Relaxed surfaces of ZrCoZn (Cmcm)

Miller indices refer to the conventional cell with roughly a = 4.0 Å, b = 9.0 Å, c = 5.1 Å. A slab's termination, or an adsorbate's site, needn't be the most stable one. Unless it was free, the lattice is the bulk crystal's, which may come from another functional.

A (010) slab with OH added as an adsorbate (Co8HOZn8Zr8), relaxed in RPBE with the first 12 atoms held:
26
Lattice="4.0736 5.1736 0 -4.0736 5.1736 0 0 0 23.158" pbc="T T F"
Zn -2.037 5.185 6.283
Zn 2.037 5.185 6.283
Zn -2.037 7.749 6.283
Zn 2.037 7.749 6.283
Co 0 3.88 7.239
Co 0 9.054 7.239
Zr 0 1.293 8.125
Zr 0 6.467 8.125
Zr -2.037 3.88 8.9
Zr 2.037 3.88 8.9
Co -2.037 6.467 9.881
Co 2.037 6.467 9.881
Zn -0.001 0.008 10.768
Zn 0 2.589 10.775
Zn 0.001 5.173 10.804
Zn 0 7.759 10.767
Co -2.043 3.885 11.693
Co 2.044 3.886 11.69
Zr -2.024 6.489 12.641
Zr 2.022 6.491 12.647
Zr 0.003 9.04 13.335
Zr -0.004 3.817 13.452
Co 0.004 1.317 14.196
Co -0.005 6.445 14.171
O -0.023 4.866 15.337
H -0.725 4.821 16.007

A (010) slab with OH added as an adsorbate (Co8HOZn8Zr8), relaxed in RPBE with the first 12 atoms held:
26
Lattice="4.0736 5.1736 0 -4.0736 5.1736 0 0 0 23.158" pbc="T T F"
Zn -2.037 5.185 6.283
Zn 2.037 5.185 6.283
Zn -2.037 7.749 6.283
Zn 2.037 7.749 6.283
Co 0 3.88 7.239
Co 0 9.054 7.239
Zr 0 1.293 8.125
Zr 0 6.467 8.125
Zr -2.037 3.88 8.9
Zr 2.037 3.88 8.9
Co -2.037 6.467 9.881
Co 2.037 6.467 9.881
Zn 0.001 0.006 10.758
Zn 0 2.59 10.789
Zn 0 5.17 10.789
Zn 0.001 7.755 10.758
Co -2.051 3.88 11.683
Co 2.059 3.88 11.677
Zr -2.038 6.468 12.653
Zr 2.035 6.466 12.653
Zr -0.006 9.054 13.331
Zr -0.018 3.88 13.479
Co 0 1.264 14.206
Co 0 6.496 14.206
O -0.021 3.88 15.506
H -0.71 3.88 16.187
